Relaxed crystal structures

RbNaHfO3 (Cmcm), relaxed in r2SCAN+rVV10:
{"group": "Cmcm", "cell": {"a": 5.973, "b": 11.319, "c": 5.791}, "sites": [["Rb", "4c", 0, 0.2308, 0.25], ["Na", "4c", 0, 0.9256, 0.25], ["Hf", "4c", 0, 0.5561, 0.25], ["O", "4c", 0, 0.7241, 0.25], ["O", "8e", 0.277, 0, 0]]}

RbNaSO3 (P-3m1), relaxed in r2SCAN+rVV10:
{"group": "P-3m1", "cell": {"a": 5.677, "c": 6.584}, "sites": [["Na", "1a", 0, 0, 0], ["Na", "1b", 0, 0, 0.5], ["Rb", "2d", "1/3", "2/3", 0.6659], ["S", "2d", "1/3", "2/3", 0.1644], ["O", "6i", 0.1895, 0.379, 0.2566]]}

RbNaSeO3 (P-3m1), relaxed in r2SCAN+rVV10:
{"group": "P-3m1", "cell": {"a": 5.814, "c": 6.673}, "sites": [["Na", "1a", 0, 0, 0], ["Na", "1b", 0, 0, 0.5], ["Rb", "2d", "1/3", "2/3", 0.6457], ["Se", "2d", "1/3", "2/3", 0.149], ["O", "6i", 0.1802, 0.3604, 0.2562]]}

RbNaSeO3 (P63mc), relaxed in r2SCAN+rVV10:
{"group": "P6_3mc", "cell": {"a": 5.882, "c": 6.6}, "sites": [["Na", "2a", 0, 0, 0.005], ["Rb", "2b", "1/3", "2/3", 0.659], ["Se", "2b", "1/3", "2/3", 0.1595], ["O", "6c", 0.1813, 0.3626, 0.2663]]}

RbNaSO4 (I-4), relaxed in r2SCAN+rVV10:
{"group": "I-4", "cell": {"a": 5.74, "c": 7.164}, "sites": [["S", "2a", 0, 0, 0], ["Rb", "2b", 0, 0, 0.5], ["Na", "2c", 0, 0.5, 0.25], ["O", "8g", 0.1237, 0.1713, 0.1194]]}

RbNa2PO4 (I-42m), relaxed in r2SCAN+rVV10:
{"group": "I-42m", "cell": {"a": 5.619, "c": 7.233}, "sites": [["P", "2a", 0, 0, 0], ["Rb", "2b", 0, 0, 0.5], ["Na", "4d", 0, 0.5, 0.25], ["O", "8i", 0.16, 0.16, 0.1228]]}

RbNaSiO3 (P21), relaxed in r2SCAN+rVV10:
{"group": "P2_1", "cell": {"a": 6.656, "b": 4.884, "c": 5.982, "beta": 117.57}, "sites": [["Rb", "2a", 0.2007, 0, 0.6025], ["Na", "2a", 0.4606, 0.0351, 0.2055], ["Si", "2a", 0.1589, 0.5314, 0.1034], ["O", "2a", 0.3214, 0.4542, -0.0171], ["O", "2a", 0.2643, 0.4835, 0.4004], ["O", "2a", 0.0886, 0.8644, 0.0452]]}

RbNaP2O6 (P1), relaxed in r2SCAN+rVV10:
{"group": "P1", "cell": {"a": 6.631, "b": 5.757, "c": 4.254, "alpha": 86.99, "beta": 80.09, "gamma": 66.28}, "sites": [["Rb", "1a", 0.61, 0.637, 0.47], ["Na", "1a", 0.2151, 0.2583, -0.134], ["P", "1a", 0.1054, 0.7709, 0.2418], ["P", "1a", 0.8161, 0.079, 0.8195], ["O", "1a", 0.8943, 0.8412, 0.0562], ["O", "1a", 0.0146, -0.0144, 0.5164], ["O", "1a", 0.2883, 0.8177, 0.0309], ["O", "1a", 0.8374, 0.3009, 0.9506], ["O", "1a", 0.1444, 0.5154, 0.3775], ["O", "1a", 0.6025, 0.101, 0.7307]]}

RbNaP2O6 (P1), relaxed in r2SCAN+rVV10:
{"group": "P1", "cell": {"a": 6.73, "b": 4.532, "c": 5.463, "alpha": 93.24, "beta": 114.45, "gamma": 88.73}, "sites": [["Rb", "1a", 0.27, 0.97, 0.66], ["Na", "1a", 0.6941, 0.4328, 0.323], ["P", "1a", 0.1009, 0.4732, 0.0909], ["P", "1a", 0.8118, -0.0264, 0.8615], ["O", "1a", 0.3174, 0.3993, 1.0937], ["O", "1a", 0.7151, 0.9938, 0.0616], ["O", "1a", 0.0608, 0.4534, 0.3378], ["O", "1a", 0.6779, 0.8642, 0.5808], ["O", "1a", 0.0434, 0.7994, -0.0194], ["O", "1a", 0.9114, 0.2898, 0.8405]]}

RbNaSO4 (Cm), relaxed in r2SCAN+rVV10:
{"group": "Cm", "cell": {"a": 7.784, "b": 6.04, "c": 5.096, "beta": 115.39}, "sites": [["Rb", "2a", 0, 0, 0], ["Na", "2a", 0.3797, 0, 0.6554], ["S", "2a", 0.609, 0, 0.3258], ["O", "2a", 0.3978, 0, 0.198], ["O", "2a", 0.6648, 0, 0.0827], ["O", "4b", 0.1821, 0.2998, 0.5098]]}
